Relaxed structures from a DFT study of these cases:
- tetrakis(dimethylamido)hafnium adsorbed on a full inhibitor layer of acetylacetone (enol) (bound by Hacac + OH* → C5H7O2* + H2O; 2.0 per nm²) on amorphous TiO2 with 4.1 OH per nm²
- the reaction O-H* + Hf(NMe2)4 → O-Hf(NMe2)3* + HNMe2 (Hf(NMe2)4 = tetrakis(dimethylamido)hafnium) at a full inhibitor layer of acetylacetone (enol) (bound by Hacac + OH* → C5H7O2* + H2O; 2.0 per nm²) on amorphous TiO2 with 4.1 OH per nm²
- tetrakis(dimethylamido)hafnium adsorbed on a full inhibitor layer of acetylacetone (enol) (bound by Hacac + OH* → C5H7O2* + H2O; 2.0 per nm²), less one molecule per cell, on amorphous TiO2 with 4.1 OH per nm²
- the reaction O-H* + Hf(NMe2)4 → O-Hf(NMe2)3* + HNMe2 (Hf(NMe2)4 = tetrakis(dimethylamido)hafnium) at a full inhibitor layer of acetylacetone (enol) (bound by Hacac + OH* → C5H7O2* + H2O; 2.0 per nm²), less one molecule per cell, on amorphous TiO2 with 4.1 OH per nm²
- the reaction [C5H7O2]* + Hf(NMe2)4 → NMe2* + [C5H7O2]Hf(NMe2)3* (Hf(NMe2)4 = tetrakis(dimethylamido)hafnium) at a full inhibitor layer of acetylacetone (enol) (bound by Hacac + OH* → C5H7O2* + H2O; 2.0 per nm²), less one molecule per cell, on amorphous TiO2 with 4.1 OH per nm²

They can include metastable forms and reference structures, such as a clean host or a free molecule. Learned potentials proposed many of the starting structures, and made any amorphous part.

A slab (C18H42HfN4O77Ti36), relaxed in r2SCAN+rVV10 with the first 47 atoms held:
178
Lattice="13 0 0 -6.5 11.2583 0 0 0 30" pbc="T T F"
O 7.145 3.862 6
O -3.152 5.491 6.403
O 4.19 3.112 6.476
O 3.922 0.177 6.751
Ti 8.773 4.061 6.781
O -2.293 8.465 6.923
O 9.6 2.466 7.042
Ti 5.65 3.967 7.07
Ti -2.344 6.75 7.475
Ti 3.905 1.723 7.724
O 5.365 5.664 7.66
Ti -2.189 10.043 7.885
O -0.652 6.258 7.987
Ti 9.406 1.253 8.396
O 8.118 4.448 8.43
O 4.618 8.38 8.356
O 4.009 11.092 8.418
O 5.609 2.754 8.466
O 7.615 0.843 8.588
O 2.293 1.978 8.579
O -0.467 9.516 8.633
O -3.709 9.711 8.83
Ti 5.281 6.845 9.042
O 4.681 0.531 9.054
O -3.212 6.684 9.059
O 7.301 7.459 9.077
O 1.489 4.777 9.332
O 6.505 10.214 9.357
Ti 4.756 9.804 9.48
Ti 6.247 1.338 9.596
Ti 8.244 5.801 9.605
Ti 0.101 5.889 9.558
Ti -5.105 9.102 9.731
O 9.809 2.031 9.945
O 3.756 6.204 9.909
Ti 1.299 1.832 10.098
Ti 0.307 9.35 10.187
O 2.165 9.78 10.227
O -0.526 1.768 10.281
O 6.402 5.481 10.282
O 0.693 7.411 10.531
Ti 2.87 4.807 10.566
O -1.097 5.112 10.661
O 4.293 3.589 10.766
O 5.373 8.192 10.752
O -0.17 11.157 10.923
O 1.778 0.325 10.963
O 6.784 2.556 11.134
Ti 10.986 1.418 11.185
O 8.88 5.017 11.151
O -1.397 8.986 11.233
O 1.802 3.086 11.343
O 4.388 10.726 11.261
Ti 5.808 4.243 11.442
O -4.387 8.818 11.449
Ti -2.467 4.958 11.815
Ti 2.674 10.128 11.939
O 10.701 3.056 12.117
O 1.937 5.526 12.099
O 8.82 0.731 12.183
O 4.649 5.595 12.295
Ti 1.514 7.308 12.299
O 3.116 8.148 12.315
Ti -2.8 8.603 12.327
Ti 5.074 7.502 12.363
O 0.937 9.347 12.414
O -2.498 6.77 12.486
Ti 2.175 0.094 12.735
Ti -0.713 10.427 12.65
Ti 7.527 1.851 12.751
O -2.659 10.645 12.752
O 6.79 6.981 12.996
O 11.95 1.188 13.068
Ti 1.867 3.407 13.216
O 5.523 9.077 13.309
O 6.218 3.931 13.371
O 6.365 0.684 13.542
O 2.205 1.664 13.585
O -5.536 10.391 13.705
Ti -1.466 3.02 13.829
O -2.21 4.761 13.753
O -1.174 9.019 13.846
O 0.579 6.912 13.942
Ti 5.449 10.822 13.893
O 0.261 3.663 13.98
Ti 7.297 8.38 14.001
O 3.507 10.481 14.033
Ti 4.707 5.071 14.138
H 0.355 5.975 14.065
O -3.812 8.177 14.075
O 8.358 2.695 14.165
O 3.195 4.101 14.247
Ti -2.98 6.439 14.386
O 4.375 6.885 14.415
Ti 7.361 4.231 15.037
O 8.555 5.569 15.059
H 7.203 0.489 15.152
O 10.739 2.399 15.288
Ti -0.386 8.222 15.305
O 1.266 9.117 15.316
O -1.686 6.841 15.499
O 5.814 5.047 15.633
O 6.575 8.142 15.636
Ti 2.711 10.091 15.622
O 5.761 11.051 15.701
O 7.975 0.456 15.75
Ti 9.086 2.037 16.043
Ti 4.889 7.418 16.131
H 6.133 10.244 16.1
O 3.903 8.882 16.404
O 7.784 3.215 16.512
O -1.458 9.416 16.453
H 10.965 0.22 16.609
O 3.438 6.092 16.701
H 2.524 3.485 16.752
O 10.015 0.313 16.891
H -4.089 9.604 17.048
H 1.37 4.755 17.127
O 0.208 7.438 17.144
H -1.166 3.658 17.252
H -1.051 1.92 17.433
C 2.253 4.236 17.502
C -2.102 9.093 17.516
C 3.388 5.206 17.605
H -3.126 10.958 17.622
H 9.706 4.828 17.732
C -3.333 9.899 17.784
H 0.64 10.006 17.766
N 10.032 2.737 17.906
C -1.497 2.815 17.871
O 5.613 6.955 17.917
H 6.117 0.872 18.021
C -0.513 7.348 18.18
H 12.886 0.017 18.282
H 2.043 3.734 18.446
C 9.537 4.01 18.444
C -1.704 8.072 18.37
H 6.095 9.531 18.442
H 8.467 3.952 18.634
C 4.341 5.104 18.63
H 2.134 9.603 18.632
C 5.394 6.004 18.746
C 1.182 10.142 18.711
H -3.732 9.735 18.783
H -1.095 2.962 18.887
H -0.241 5.391 18.949
N 7.89 0.29 18.987
C 6.65 1.035 18.968
H 6.834 2.11 19.045
C 6.054 10.496 18.972
Hf 9.8 0.922 19.121
C -0.03 6.42 19.255
H -2.272 7.906 19.275
H 10.055 4.247 19.381
H 4.235 4.324 19.371
H 1.053 6.511 19.357
H 7.369 5.927 19.511
H 0.592 9.649 19.499
N 4.738 10.781 19.484
H 5.981 0.738 19.79
H 6.797 10.444 19.786
C 6.348 5.937 19.897
H 4.238 8.78 19.984
H -0.517 6.602 20.212
C 4.3 9.783 20.436
H 6.181 5.065 20.527
H 6.243 6.844 20.499
H 3.305 10.029 20.831
N 9.924 1.933 20.91
H 7.925 2.592 20.904
H 11.924 1.443 21.301
H 4.976 9.722 21.305
C 8.839 2.688 21.496
H 9.072 3.763 21.576
C 11.121 2.059 21.712
H -1.52 3.102 21.757
H 8.608 2.335 22.513
H 10.947 1.742 22.752

A slab (C18H42HfN4O77Ti36), relaxed in r2SCAN+rVV10 with the first 47 atoms held:
178
Lattice="13 0 0 -6.5 11.2583 0 0 0 30" pbc="T T F"
O 7.145 3.862 6
O -3.152 5.491 6.403
O 4.19 3.112 6.476
O 3.922 0.177 6.751
Ti 8.773 4.061 6.781
O -2.293 8.465 6.923
O 9.6 2.466 7.042
Ti 5.65 3.967 7.07
Ti -2.344 6.75 7.475
Ti 3.905 1.723 7.724
O 5.365 5.664 7.66
Ti -2.189 10.043 7.885
O -0.652 6.258 7.987
Ti 9.406 1.253 8.396
O 8.118 4.448 8.43
O 4.618 8.38 8.356
O 4.009 11.092 8.418
O 5.609 2.754 8.466
O 7.615 0.843 8.588
O 2.293 1.978 8.579
O -0.467 9.516 8.633
O -3.709 9.711 8.83
Ti 5.281 6.845 9.042
O 4.681 0.531 9.054
O -3.212 6.684 9.059
O 7.301 7.459 9.077
O 1.489 4.777 9.332
O 6.505 10.214 9.357
Ti 4.756 9.804 9.48
Ti 6.247 1.338 9.596
Ti 8.244 5.801 9.605
Ti 0.101 5.889 9.558
Ti -5.105 9.102 9.731
O 9.809 2.031 9.945
O 3.756 6.204 9.909
Ti 1.299 1.832 10.098
Ti 0.307 9.35 10.187
O 2.165 9.78 10.227
O -0.526 1.768 10.281
O 6.402 5.481 10.282
O 0.693 7.411 10.531
Ti 2.87 4.807 10.566
O -1.097 5.112 10.661
O 4.293 3.589 10.766
O 5.373 8.192 10.752
O -0.17 11.157 10.923
O 1.778 0.325 10.963
O 6.791 2.554 11.123
Ti 10.98 1.442 11.202
O 8.894 5.037 11.156
O -1.385 8.985 11.236
O 4.412 10.736 11.287
O 1.804 3.079 11.35
Ti 5.812 4.23 11.432
O -4.38 8.797 11.436
Ti -2.457 4.967 11.831
Ti 2.672 10.129 11.941
O 1.919 5.52 12.094
O 8.82 0.732 12.163
O 10.686 3.077 12.153
O 4.627 5.558 12.286
Ti 1.501 7.3 12.301
Ti 5.053 7.461 12.339
O 3.107 8.129 12.298
Ti -2.796 8.604 12.319
O 0.939 9.35 12.418
O -2.463 6.779 12.504
Ti 2.181 0.095 12.725
Ti -0.705 10.429 12.657
O -2.655 10.644 12.745
Ti 7.53 1.849 12.751
O 6.786 6.941 12.955
O 11.883 1.223 13.107
Ti 1.831 3.393 13.224
O 5.501 9.015 13.301
O 6.213 3.902 13.357
O 6.371 0.683 13.55
O 2.166 1.653 13.602
O -5.566 10.366 13.607
O -2.208 4.784 13.79
Ti 5.44 10.788 13.787
Ti -1.522 3.033 13.909
O 0.546 6.896 13.937
Ti 7.293 8.344 13.945
O -1.168 9.037 13.872
O 0.213 3.64 13.987
O -3.813 8.196 14.045
O 3.494 10.456 13.975
O 8.387 2.686 14.143
Ti 4.687 5.04 14.127
H 0.316 5.961 14.056
O 3.162 4.081 14.249
Ti -2.975 6.476 14.402
O 4.36 6.846 14.392
Ti 7.376 4.249 14.988
O 8.543 5.61 15.023
H 7.183 0.454 15.225
Ti -0.361 8.228 15.31
O 1.325 9.06 15.283
O 10.726 2.511 15.473
O 5.819 5.058 15.603
O -1.733 6.928 15.557
O 6.605 8.094 15.588
Ti 2.753 10.043 15.584
O 5.76 11.007 15.581
O 7.978 0.426 15.79
H 6.112 10.211 16.015
Ti 9.063 2.009 16.097
Ti 4.937 7.369 16.098
O 3.963 8.846 16.338
H 11.028 0.178 16.425
O 7.783 3.265 16.464
O -1.161 9.575 16.504
O 3.46 6.087 16.709
O 10.091 0.243 16.795
H 2.569 3.432 16.859
H 0.908 1.115 16.992
H 1.412 4.736 17.106
O 0.254 7.371 17.104
C 2.281 4.24 17.541
H -3.224 10.807 17.52
C 3.421 5.204 17.615
H -1.963 3.816 17.724
C -1.569 9.494 17.715
H -5.667 9.994 17.73
H -0.064 2.303 17.858
O 5.665 6.938 17.893
C 0.489 1.362 17.979
H 9.429 4.511 17.956
H 4.741 0.307 18.113
N 9.537 2.403 18.178
C -0.318 7.447 18.228
H 1.588 10.32 18.164
C -2.373 10.663 18.188
C 10.123 3.741 18.317
H 2.263 8.696 18.392
N 12.631 0.314 18.478
H 2.043 3.808 18.512
H 7.559 3.028 18.639
C 4.394 5.092 18.622
C -1.264 8.435 18.562
H 1.329 1.558 18.664
C 5.459 5.979 18.716
C 6.835 10.322 18.656
Hf 10.695 0.659 18.94
H -0.199 5.447 18.934
H 6.149 9.522 18.945
C 2.043 9.647 18.9
H 7.884 1.322 18.964
C 8.318 2.329 19.004
H -2.721 10.542 19.211
C 0.1 6.445 19.265
H 1.189 6.445 19.346
H 10.358 3.946 19.37
H 4.294 4.311 19.362
H 7.446 5.71 19.393
H -5.381 10.402 19.426
N 3.225 10.227 19.492
H -1.664 8.446 19.565
H 1.27 9.447 19.659
C 6.457 5.873 19.828
H 8.552 2.562 20.048
H 4.084 8.394 20.108
H -0.343 6.644 20.239
H -0.199 2.34 20.437
H 6.498 6.823 20.367
H 6.224 5.067 20.52
C 3.777 9.369 20.519
N 10.936 1.454 20.836
H 4.651 9.834 20.984
C -0.927 2.248 21.247
H 3.044 9.172 21.317
H -1.22 3.268 21.55
H 9.149 0.698 21.636
C 9.992 1.331 21.924
H -0.407 1.802 22.11
H 9.59 2.307 22.245
H 10.461 0.879 22.814

A slab (C10H18O77Ti36), relaxed in r2SCAN+rVV10 with the first 47 atoms held:
141
Lattice="13 0 0 -6.5 11.2583 0 0 0 27.5" pbc="T T F"
O 7.145 3.862 6
O -3.152 5.491 6.403
O 4.19 3.112 6.476
O 3.922 0.177 6.751
Ti 8.773 4.061 6.781
O -2.293 8.465 6.923
O 9.6 2.466 7.042
Ti 5.65 3.967 7.069
Ti -2.344 6.75 7.476
Ti 3.905 1.723 7.724
O 5.365 5.664 7.66
Ti -2.189 10.043 7.885
O -0.652 6.258 7.987
Ti 9.406 1.253 8.396
O 8.118 4.448 8.43
O 4.618 8.38 8.356
O 4.009 11.092 8.418
O 5.609 2.754 8.466
O 7.615 0.843 8.588
O 2.293 1.978 8.579
O -0.467 9.516 8.633
O -3.709 9.711 8.83
Ti 5.281 6.845 9.042
O 4.681 0.531 9.054
O -3.212 6.684 9.059
O 7.301 7.459 9.077
O 1.489 4.777 9.332
O 6.505 10.214 9.357
Ti 4.756 9.804 9.48
Ti 6.247 1.338 9.596
Ti 8.244 5.801 9.605
Ti 0.101 5.889 9.558
Ti -5.105 9.102 9.731
O 9.809 2.031 9.945
O 3.756 6.204 9.909
Ti 1.299 1.832 10.098
Ti 0.307 9.35 10.187
O 2.165 9.78 10.227
O -0.526 1.768 10.281
O 6.402 5.481 10.282
O 0.693 7.411 10.531
Ti 2.87 4.807 10.566
O -1.097 5.112 10.661
O 4.293 3.589 10.766
O 5.373 8.192 10.752
O -0.17 11.157 10.923
O 1.778 0.325 10.963
O 6.779 2.567 11.093
Ti 10.989 1.433 11.198
O 8.901 5.032 11.154
O -1.406 8.992 11.243
O 1.802 3.085 11.345
O 4.379 10.743 11.259
Ti 5.802 4.262 11.444
O -4.399 8.783 11.44
Ti -2.453 4.957 11.836
Ti 2.679 10.11 11.945
O 1.943 5.523 12.099
O 8.777 0.71 12.176
O 10.705 3.061 12.16
O 4.657 5.589 12.311
Ti 1.505 7.304 12.305
O 3.115 8.14 12.335
Ti -2.832 8.587 12.33
Ti 5.081 7.508 12.371
O 0.927 9.34 12.4
O -2.462 6.769 12.516
Ti -0.747 10.385 12.636
Ti 2.16 0.098 12.741
Ti 7.459 1.813 12.676
O -2.693 10.614 12.752
O 6.793 6.986 12.991
O 11.933 1.2 13.109
Ti 1.879 3.41 13.214
O 6.281 3.937 13.348
O 5.515 9.066 13.336
O 6.266 0.709 13.484
O 2.206 1.669 13.591
O -5.543 10.384 13.701
O -2.19 4.774 13.793
Ti -1.452 3.025 13.889
O 0.535 6.879 13.915
O -1.173 9.032 13.877
Ti 5.449 10.824 13.933
O 0.274 3.671 13.983
H 0.302 5.943 14.03
Ti 7.289 8.373 14.019
O 3.516 10.493 14.022
O 8.347 2.639 14.113
O -3.81 8.176 14.061
O 3.233 4.087 14.229
Ti 4.752 5.041 14.152
Ti -2.948 6.461 14.416
O 4.432 6.84 14.456
H 7.118 0.373 14.926
Ti 7.427 4.212 15.046
O 8.528 5.604 15.006
O 1.37 9.013 15.183
Ti -0.338 8.222 15.314
O 10.761 2.448 15.386
O 7.866 0.376 15.558
O -1.699 6.92 15.565
O 6.573 8.115 15.646
Ti 2.712 10.074 15.612
O 5.858 4.884 15.661
O 5.737 11.047 15.72
Ti 9.027 1.916 15.778
H 6.129 10.269 16.15
Ti 4.886 7.424 16.173
O 3.905 8.884 16.447
O 8.081 3.215 16.53
O -0.951 9.71 16.453
H 2.377 3.539 16.626
O 3.445 6.066 16.692
O 9.811 0.389 16.82
H 10.785 0.383 16.818
H 5.417 0.924 16.93
O 0.414 7.512 17.111
H 1.329 4.807 17.236
C -0.328 10.255 17.43
C 2.22 4.222 17.467
C 3.405 5.128 17.548
C 5.704 0.364 17.819
O 5.633 6.857 17.9
C 0.906 8.224 18.033
C 0.676 9.611 18.149
H 6.467 0.909 18.372
H 2.077 3.638 18.375
H 4.816 0.264 18.451
C 4.413 4.932 18.501
C 5.484 5.807 18.626
H 2.804 7.638 18.752
H 1.138 10.142 18.971
H 7.476 5.315 19.096
H 1.508 6.494 19.129
C 1.759 7.551 19.064
H 4.343 4.091 19.177
C 6.561 5.576 19.635
H 1.658 8.024 20.04
H 6.761 6.499 20.181
H 6.313 4.774 20.326

A slab (C10H18O77Ti36), relaxed in r2SCAN+rVV10 with the first 47 atoms held:
141
Lattice="13 0 0 -6.5 11.2583 0 0 0 27.5" pbc="T T F"
O 7.145 3.862 6
O -3.152 5.491 6.403
O 4.19 3.112 6.476
O 3.922 0.177 6.751
Ti 8.773 4.061 6.781
O -2.293 8.465 6.923
O 9.6 2.466 7.042
Ti 5.65 3.967 7.069
Ti -2.344 6.75 7.476
Ti 3.905 1.723 7.724
O 5.365 5.664 7.66
Ti -2.189 10.043 7.885
O -0.652 6.258 7.987
Ti 9.406 1.253 8.396
O 8.118 4.448 8.43
O 4.618 8.38 8.356
O 4.009 11.092 8.418
O 5.609 2.754 8.466
O 7.615 0.843 8.588
O 2.293 1.978 8.579
O -0.467 9.516 8.633
O -3.709 9.711 8.83
Ti 5.281 6.845 9.042
O 4.681 0.531 9.054
O -3.212 6.684 9.059
O 7.301 7.459 9.077
O 1.489 4.777 9.332
O 6.505 10.214 9.357
Ti 4.756 9.804 9.48
Ti 6.247 1.338 9.596
Ti 8.244 5.801 9.605
Ti 0.101 5.889 9.558
Ti -5.105 9.102 9.731
O 9.809 2.031 9.945
O 3.756 6.204 9.909
Ti 1.299 1.832 10.098
Ti 0.307 9.35 10.187
O 2.165 9.78 10.227
O -0.526 1.768 10.281
O 6.402 5.481 10.282
O 0.693 7.411 10.531
Ti 2.87 4.807 10.566
O -1.097 5.112 10.661
O 4.293 3.589 10.766
O 5.373 8.192 10.752
O -0.17 11.157 10.923
O 1.778 0.325 10.963
O 6.779 2.567 11.093
Ti 10.989 1.433 11.198
O 8.902 5.032 11.154
O -1.406 8.992 11.244
O 1.802 3.085 11.345
O 4.38 10.743 11.259
Ti 5.802 4.261 11.444
O -4.399 8.783 11.44
Ti -2.453 4.956 11.836
Ti 2.679 10.11 11.945
O 1.943 5.523 12.099
O 8.778 0.71 12.175
O 10.705 3.061 12.16
O 4.657 5.588 12.312
Ti 1.505 7.304 12.305
O 3.115 8.14 12.335
Ti -2.832 8.587 12.33
Ti 5.08 7.507 12.371
O 0.928 9.34 12.401
O -2.462 6.769 12.516
Ti -0.747 10.385 12.636
Ti 2.16 0.097 12.741
Ti 7.459 1.812 12.676
O -2.693 10.613 12.752
O 6.793 6.986 12.991
O 11.932 1.199 13.109
Ti 1.879 3.409 13.214
O 6.282 3.936 13.348
O 5.514 9.065 13.335
O 6.266 0.709 13.484
O 2.206 1.668 13.591
O -5.544 10.384 13.701
O -2.191 4.774 13.793
Ti -1.452 3.024 13.889
O 0.534 6.88 13.914
O -1.173 9.033 13.878
Ti 5.449 10.823 13.933
O 0.274 3.67 13.983
H 0.306 5.942 14.033
Ti 7.289 8.373 14.018
O 3.515 10.492 14.021
O 8.348 2.637 14.114
O -3.81 8.176 14.061
O 3.234 4.086 14.229
Ti 4.753 5.041 14.153
Ti -2.949 6.461 14.415
O 4.431 6.838 14.459
H 7.118 0.372 14.928
Ti 7.428 4.211 15.047
O 8.528 5.604 15.007
O 1.369 9.013 15.185
Ti -0.34 8.221 15.314
O 10.762 2.446 15.387
O 7.866 0.375 15.56
O -1.7 6.921 15.565
O 6.574 8.116 15.646
Ti 2.712 10.073 15.612
O 5.86 4.882 15.661
O 5.736 11.045 15.72
Ti 9.027 1.915 15.779
H 6.13 10.267 16.148
Ti 4.888 7.424 16.175
O 3.904 8.882 16.447
O 8.082 3.214 16.531
O -0.953 9.709 16.455
H 2.418 3.525 16.629
O 3.459 6.056 16.702
O 9.811 0.387 16.82
H 10.785 0.38 16.818
H 5.421 0.923 16.937
O 0.411 7.508 17.109
H 1.357 4.77 17.262
C -0.333 10.25 17.435
C 2.259 4.195 17.479
C 3.432 5.118 17.559
C 5.7 0.359 17.826
O 5.643 6.869 17.902
C 0.901 8.217 18.035
C 0.669 9.603 18.156
H 6.461 0.899 18.387
H 2.133 3.599 18.381
H 4.807 0.26 18.451
C 4.441 4.936 18.514
C 5.504 5.823 18.634
H 2.798 7.627 18.748
H 1.129 10.13 18.98
H 7.497 5.346 19.112
H 1.502 6.483 19.123
C 1.754 7.539 19.062
H 4.378 4.098 19.193
C 6.58 5.609 19.647
H 1.655 8.01 20.04
H 6.775 6.537 20.184
H 6.336 4.812 20.347

A slab (C18H42HfN4O77Ti36), relaxed in r2SCAN+rVV10 with the first 47 atoms held:
178
Lattice="13 0 0 -6.5 11.2583 0 0 0 30" pbc="T T F"
O 7.145 3.862 6
O -3.152 5.491 6.403
O 4.19 3.112 6.476
O 3.922 0.177 6.751
Ti 8.773 4.061 6.781
O -2.293 8.465 6.923
O 9.6 2.466 7.042
Ti 5.65 3.967 7.07
Ti -2.344 6.75 7.475
Ti 3.905 1.723 7.724
O 5.365 5.664 7.66
Ti -2.189 10.043 7.885
O -0.652 6.258 7.987
Ti 9.406 1.253 8.396
O 8.118 4.448 8.43
O 4.618 8.38 8.356
O 4.009 11.092 8.418
O 5.609 2.754 8.466
O 7.615 0.843 8.588
O 2.293 1.978 8.579
O -0.467 9.516 8.633
O -3.709 9.711 8.83
Ti 5.281 6.845 9.042
O 4.681 0.531 9.054
O -3.212 6.684 9.059
O 7.301 7.459 9.077
O 1.489 4.777 9.332
O 6.505 10.214 9.357
Ti 4.756 9.804 9.48
Ti 6.247 1.338 9.596
Ti 8.244 5.801 9.605
Ti 0.101 5.889 9.558
Ti -5.105 9.102 9.731
O 9.809 2.031 9.945
O 3.756 6.204 9.909
Ti 1.299 1.832 10.098
Ti 0.307 9.35 10.187
O 2.165 9.78 10.227
O -0.526 1.768 10.281
O 6.402 5.481 10.282
O 0.693 7.411 10.531
Ti 2.87 4.807 10.566
O -1.097 5.112 10.661
O 4.293 3.589 10.766
O 5.373 8.192 10.752
O -0.17 11.157 10.923
O 1.778 0.325 10.963
O 6.789 2.562 11.109
Ti 10.986 1.434 11.202
O 8.898 5.03 11.153
O -1.399 8.98 11.24
O 1.812 3.099 11.314
O 4.385 10.738 11.254
Ti 5.805 4.247 11.44
O -4.392 8.813 11.451
Ti -2.455 4.953 11.834
Ti 2.69 10.121 11.946
O 1.936 5.514 12.102
O 8.799 0.715 12.165
O 10.684 3.068 12.163
O 4.649 5.595 12.321
Ti 1.491 7.302 12.302
O 3.103 8.125 12.328
Ti -2.808 8.586 12.335
Ti 5.068 7.532 12.371
O 0.925 9.34 12.407
O -2.481 6.759 12.517
Ti -0.721 10.411 12.638
Ti 2.175 0.081 12.724
Ti 7.514 1.842 12.72
O -2.662 10.63 12.752
O 6.774 6.956 12.991
O 11.867 1.228 13.108
Ti 1.854 3.434 13.176
O 6.242 3.881 13.346
O 5.503 9.034 13.371
O 6.339 0.694 13.516
O 2.209 1.681 13.502
O -5.555 10.406 13.705
O -2.209 4.762 13.802
Ti -1.503 3.012 13.911
O 0.216 3.658 13.873
O 0.484 6.849 13.894
O -1.198 9.014 13.864
H 0.226 5.916 13.97
Ti 7.272 8.366 13.989
O 3.494 10.44 14.004
Ti 5.491 10.864 13.963
O 8.439 2.654 14.122
Ti 4.683 5.073 14.144
O -3.824 8.165 14.061
O 3.17 4.099 14.26
Ti -3 6.445 14.417
O 4.293 6.822 14.554
Ti 7.356 4.205 14.97
H 7.123 0.373 15.066
O 8.566 5.537 15.081
O 1.315 8.96 15.17
Ti -0.402 8.176 15.288
O 10.744 2.487 15.514
O 12.171 0.062 15.635
O 5.849 5.023 15.597
O -1.745 6.887 15.58
O 6.605 8.039 15.608
Ti 2.676 9.989 15.552
O 7.883 0.336 15.683
H 2.227 2.515 15.852
H 1.418 0.959 15.984
Ti 8.956 1.941 15.957
H 10.85 0.033 16.149
H 1.186 4.421 16.224
Ti 4.957 7.408 16.208
O 7.622 3.096 16.407
O 3.901 8.831 16.433
C 1.603 1.901 16.504
O -1.027 9.64 16.469
H -0.534 4.474 16.585
O 9.999 0.233 16.712
N 0.35 2.565 16.806
C 0.414 4.016 16.887
O 0.372 7.423 17.067
H 3.96 3.296 17.165
H 5.797 0.936 17.259
H 10.399 4.407 17.281
O 4.024 5.987 17.259
H 2.205 1.677 17.401
H 5.453 10.059 17.442
Hf 11.718 1.559 17.472
H -5.317 10.623 17.46
C -0.523 10.101 17.551
H 4.366 0.172 17.939
N 9.712 2.502 17.886
H 0.627 4.389 17.9
C 5.457 0.182 17.975
H 8.803 4.407 18.033
C 4.533 5.106 18.043
O 6.032 7.485 18
C 3.806 3.813 18.116
C 9.799 3.952 18.073
C 0.76 8.069 18.078
H 2.737 3.995 18.204
N 5.725 10.67 18.214
C 0.419 9.418 18.317
C -5.825 10.488 18.412
H 7.714 2.306 18.531
H 2.549 7.079 18.601
H 8.721 0.861 18.785
C 8.714 1.954 18.81
C 5.69 5.306 18.786
C 6.362 6.53 18.768
H 7.383 9.48 18.772
H 4.154 3.179 18.93
H 5.796 0.46 18.971
H 1.254 2.599 19.005
H 10.267 4.185 19.037
H 8.394 7.047 19.087
C 1.598 7.332 19.076
H -5.467 11.227 19.131
H 0.767 9.88 19.231
H 3.905 10.417 19.235
H 1.108 6.389 19.329
N -0.746 2.106 19.422
H 6.04 4.515 19.433
C 4.968 10.225 19.394
H 5.109 9.152 19.546
C 7.522 6.775 19.687
H 8.897 2.285 19.836
C 0.56 2.574 19.838
H 1.777 7.912 19.979
H 0.513 3.585 20.279
H 7.756 5.904 20.295
H 7.302 7.623 20.341
H 5.312 10.771 20.269
H 10.516 1.451 20.434
H 0.989 1.922 20.618
C 11.425 2.021 20.607
H 11.135 3.015 20.987
H 11.96 1.522 21.432
